Relaxed surfaces of K14AgBiP4O20 (P1)

Miller indices refer to the conventional cell with roughly a = 7.8 Å, b = 10.0 Å, c = 10.2 Å, alpha = 82.6°, beta = 68.0°, gamma = 69.2°. A slab's termination, or an adsorbate's site, needn't be the most stable one. Unless it was free, the lattice is the bulk crystal's, which may come from another functional.

A (1-11) slab (3 Ag, 3 Bi, 42 K, 60 O and 12 P atoms), relaxed in r2SCAN with the first 44 atoms held:
120
Lattice="10.3112 0 0 4.3799 13.8359 0 0 0 30.2041" pbc="T T F"
K 3.7 5.876 12.616
K 8.991 9.802 12.609
K 8.543 3.321 12.723
K 3.737 2.108 12.767
K 10.37 6.212 13.492
K 5.296 9.247 13.545
O 1.627 3.881 13.625
O 11.572 10.764 13.705
K 0.693 1.08 13.78
O 6.279 1.514 13.838
O 12.53 7.697 13.854
K 9.78 12.708 13.916
O 5.86 6.293 14.013
O 7.885 7.814 14.004
O 7.126 11.21 14.053
Ag 5.849 3.947 14.217
O 7.371 13.718 14.154
O 8.125 5.403 14.736
P 7.194 6.645 14.743
O 8.616 1.274 14.847
P 6.906 12.471 14.945
Bi 12.112 9.305 14.954
P 7.104 1.335 15.149
P 2.071 3.942 15.12
O 3.619 4.109 15.197
O 5.425 12.621 15.351
K 13.252 12.451 15.679
O 1.661 2.632 15.84
O 11.696 5.129 15.845
O 6.657 0.044 15.882
O 3.529 9.714 15.857
K 8.056 9.598 16.032
O 6.807 2.551 16.058
K 3.934 6.775 16.15
K 9.348 3.521 16.21
O 6.871 7.07 16.194
O 7.778 12.314 16.227
K 4.084 1.382 16.285
O 10.695 9.232 16.369
K 9.826 6.753 16.675
K 0.763 0.597 17.444
K 6.053 4.523 17.437
K 5.18 10.665 17.595
K 9.985 11.878 17.552
K 7.652 1.183 7.974
K 6.491 10.987 8.325
K 8.37 4.591 8.783
K 13.134 11.17 8.781
O 9.902 2.35 8.86
O 4.695 12.979 8.85
O 4.62 9.269 9.031
K 3.85 6.611 9.088
O 9.471 7.037 9.087
O 10.735 13.128 9.067
K 4.064 1.081 9.234
Ag 9.196 9.184 9.198
O 8.909 11.341 9.174
O 6.142 2.728 9.344
O 5.961 5.223 9.666
Bi 10.539 0.806 9.957
P 10.057 12.06 9.963
O 11.731 6.498 10.201
O 4.022 3.717 10.34
P 5.561 3.865 10.25
P 10.213 6.669 10.414
O 11.089 11.012 10.413
P 5.037 9.322 10.522
K 1.483 3.869 10.588
O 6.558 9.569 10.68
O 2.004 1.091 10.843
O 9.612 5.346 10.971
O 4.635 7.999 11.222
O 4.282 10.49 11.225
O 9.431 12.775 11.194
K 6.742 1.055 11.289
K 7.136 6.871 11.371
O 9.937 7.801 11.425
K 12.316 8.877 11.386
O 9.312 0.744 11.549
K 6.778 12.196 11.525
O 6.146 3.679 11.685
K 12.906 12.145 12.024
K 2.368 3.938 18.235
K 7.367 1.063 18.333
O 12.923 12.427 18.398
K 6.77 7.51 18.645
K 12.382 9.649 18.645
O 8.603 5.534 18.726
O 4.823 2.512 18.792
O 4.394 5.949 18.826
O 7.444 10.12 18.836
O 2.906 0.9 18.923
O 10.144 2.773 19.119
O 4.398 8.443 19.233
Ag 7.293 12.5 19.268
P 4.23 1.347 19.625
O 5.239 0.17 19.655
O 9.827 9.968 19.675
O 4.787 12.598 19.663
P 3.913 7.086 19.77
P 13.547 12.52 19.824
O 2.37 7.057 19.854
K 10.214 7.429 19.95
Bi 9.148 4.195 20.119
P 8.341 9.941 20.107
O 13.024 13.792 20.545
O 13.172 11.265 20.637
K 4.941 4.198 20.746
K 1.031 1.025 20.847
O 7.998 8.575 20.757
K 5.284 10.205 21.015
O 3.927 1.828 21.062
O 7.449 3.753 21.093
O 8.028 11.09 21.085
K 10.607 11.967 21.086
O 4.506 6.807 21.196
O 10.203 5.212 21.488
K 6.752 1.346 21.608
K 7.178 6.499 21.875
K 2.109 6.15 22.213

A (10-1) slab (3 Ag, 3 Bi, 42 K, 60 O and 12 P atoms), relaxed in r2SCAN with the first 43 atoms held:
120
Lattice="9.9309 0 0 3.7567 14.5018 0 0 0 29.6934" pbc="T T F"
K 6.957 2.173 12.014
K 12.234 11.365 12.346
K 5.471 13.399 12.563
K 2.619 5.381 12.81
K 7.486 7.22 12.901
K 10.565 8.318 13.34
K 9.707 13.79 13.388
O 7.376 11.936 13.503
O 12.513 14.273 13.467
K 0.579 2.169 13.58
O 3.341 8.121 13.633
O 8.152 3.901 13.659
O 9.839 5.78 13.832
K 5.189 10.211 13.841
O 3.066 0.863 13.885
O 10.278 10.917 14.084
O 5.312 1.965 14.205
K 5.604 4.665 14.156
O 3.208 3.354 14.345
P 8.9 4.839 14.634
P 3.824 1.959 14.672
O 3.833 12.459 14.746
O 7.847 8.922 14.757
Bi 8.418 10.832 14.794
P 12.92 13.764 14.884
P 3.36 7.81 15.143
O 7.875 5.663 15.447
O 3.963 6.398 15.416
O 10.001 0.353 15.598
O 9.752 3.981 15.62
O 11.844 7.814 15.692
O 11.644 13.504 15.727
K 7.516 1.925 15.817
Ag 1.745 5.323 15.828
K 6.307 13.675 15.816
O 4.182 8.889 15.896
K 12.047 10.638 16.032
O 3.712 1.697 16.189
K 6.329 7.492 16.397
O 7.999 11.504 16.635
K 9.584 7.653 16.798
K 1.174 2.342 17.13
K 4.342 4.377 17.347
K 3.029 8.032 7.813
K 13.506 14.413 8.309
K 4.446 1.607 8.566
O 10.589 2.709 8.571
O 4.195 5.947 8.643
K 7.942 2.913 8.705
O 10.427 8.231 8.746
K 1.678 5.212 8.81
K 7.581 8.31 8.794
O 9.453 12.745 8.832
O 7.102 0.371 8.877
K 11.721 11.093 8.925
O 4.25 9.758 9.022
K 6.924 13.218 9.22
O 7.466 5.577 9.263
O 4.486 12.258 9.281
O 6.51 10.738 9.627
P 10.096 13.818 9.721
P 4.981 10.873 9.811
Bi 5.596 5.259 9.896
O 1.87 1.022 10.011
P 1.003 2.307 10.023
O 5.561 3.256 10.023
P 10.475 8.177 10.295
O 5.256 0.023 10.585
O 11.09 13.077 10.69
O 9.578 2.035 10.778
O 1.704 3.457 10.773
O 11.281 6.931 10.751
O 11.157 9.457 10.845
O 9.05 8.106 10.914
K 3.736 8.18 11.135
K 8.725 10.92 11.117
Ag 12.714 14.472 11.195
K 9.349 5.101 11.29
O 4.633 10.774 11.32
K 3.768 2.046 11.659
O 5.314 5.971 11.748
K 5.287 10.842 17.616
K 10.038 12.782 17.751
O 1.556 5.492 18.136
K 13.119 13.829 18.091
K 8.549 4.708 18.208
O 6.216 2.852 18.31
K 3.158 7.674 18.317
O 5.817 13.595 18.423
O 5.678 6.233 18.64
O 12.239 11.285 18.585
K 4.024 1.29 18.717
O 9.1 1.857 18.724
O 7.882 7.452 18.794
O 10.794 9.195 18.823
O 5.719 8.698 19.169
O 2.685 3.551 19.332
K 8.107 10.092 19.254
P 6.45 7.332 19.407
P 1.873 4.864 19.539
Bi 7.317 1.827 19.64
P 11.454 10.37 19.564
O 10.42 14.412 19.676
P 5.777 13.437 19.964
O 10.469 4.581 20.24
O 2.709 5.891 20.347
O 10.364 11.205 20.285
O 6.276 11.967 20.304
O 4.338 13.608 20.482
K 5.24 4.514 20.647
K 9.816 7.103 20.594
O 2.556 9.816 20.622
Ag 4.455 10.823 20.566
O 6.706 14.452 20.638
K 0.908 2.02 20.82
O 6.516 7.002 20.904
K 12.027 13.01 21.292
K 8.687 13.053 21.259
O 7.135 2.612 21.438
K 4.054 7.761 21.478

A (1-10) slab (3 Ag, 3 Bi, 42 K, 60 O and 12 P atoms), relaxed in r2SCAN with the first 57 atoms held:
120
Lattice="10.2742 0 0 -3.9651 13.9604 0 0 0 30.9948" pbc="T T F"
O -3.457 12.754 12.097
K 8.046 5.392 12.531
P 5.234 7.08 12.542
O 1.274 10.872 12.583
K 2.115 8.041 12.741
O 8.572 2.664 12.852
O 3.81 0.473 13.07
O 3.325 12.305 13.061
O 6.543 7.57 13.232
K -1.3 8.521 13.296
K 5.571 10.387 13.392
K -1.113 12.012 13.542
O 4.285 6.495 13.609
P 2.263 11.352 13.69
O 1.477 2.55 13.838
K 9.877 0.254 13.943
K 6.594 0.888 14.138
O 2.98 10.13 14.316
Bi 3.201 1.763 14.462
O 4.656 3.124 14.505
O 0.802 7.111 14.813
O 1.502 12.097 14.817
K 2.744 5.109 15.027
K -0.709 3.294 15.144
O -1.473 5.971 15.056
K 6.169 5.014 15.393
O 6.795 12.148 15.382
O -1.724 10.332 15.553
P -0.172 6.422 15.789
K 4.135 8.159 15.834
Ag 7.421 7.855 15.946
K 0.814 9.572 15.992
O 6.128 9.816 16.109
P -3.027 10.901 16.176
O 8.494 0.672 16.279
O 2.887 1.157 16.346
O 0.515 5.196 16.447
K 3.986 11.958 16.399
O 7.429 2.932 16.623
K -0.285 12.612 16.652
O -0.583 7.417 16.9
K 0.646 0.055 17.334
P 8.108 1.743 17.345
O 4.147 5.535 17.386
K 4.989 2.704 17.544
O -2.794 11.287 17.655
O 6.198 6.968 17.864
O 2.718 9.097 17.873
O 9.417 2.233 18.035
K 1.574 3.184 18.099
K 8.444 5.05 18.194
K 1.761 6.675 18.345
O 7.159 1.158 18.412
P 5.136 6.015 18.493
O 0.385 11.173 18.641
K -1.488 8.877 18.745
K 5.502 9.512 18.941
O 3.069 2.338 7.844
K 0.734 3.012 8.422
K 6.788 1.788 8.68
O 4.997 3.723 8.829
O 0.838 5.446 9.01
P 3.86 2.678 9.089
O -1.697 7.682 9.149
K 6.985 5.371 9.181
K 3.427 5.807 9.532
K -0.664 10.339 9.459
O 4.523 1.418 9.729
Bi 0.096 7.092 9.823
O 1.416 8.607 9.776
O -2.229 12.303 9.917
O 2.917 3.295 10.186
K 6.503 8.716 10.179
O 5.724 11.293 10.409
O 7.832 3.447 10.575
K 3.239 10.214 10.697
O -0.434 1.925 10.752
K 1.995 0.789 10.865
Ag 4.691 13.202 10.864
P -3.142 11.721 10.988
O 7.51 1.037 11.232
K 1.35 13.466 11.243
P 8.477 2.282 11.354
O 5.61 6.026 11.464
O -2.475 10.463 11.616
K 5.218 3.336 11.705
K 0.937 4.056 11.672
O -0.079 6.644 11.773
O 4.544 8.27 11.83
O 5.866 4.798 19.151
Bi 2.072 10.34 19.298
O 4.376 6.738 19.643
O 3.445 11.785 19.563
K 1.374 13.731 19.569
O 1.487 0.42 19.803
O 0.842 4.874 19.932
K -1.798 11.801 19.965
K 5.318 13.549 19.966
O 3.49 1.951 20.05
K 7.499 3.049 20.284
O -0.889 6.703 20.368
P 2.579 0.927 20.768
O 7.483 9.456 20.83
K 3.293 4.375 20.857
P 0.007 5.616 21.004
K 6.826 6.897 21.055
O 1.788 9.616 21.147
O -0.556 13.701 21.302
O -0.984 4.532 21.619
O 6.234 11.528 21.619
Ag 0.368 2.929 21.848
K 3.248 7.639 21.832
O 1.887 1.556 22.04
P 6.714 10.091 22.034
O 0.946 6.219 22.058
K -0.49 8.662 22.241
K 3.737 11.134 22.248
O 5.468 9.202 22.297
O -2.589 10.216 23.213
K -2.269 12.887 23.169
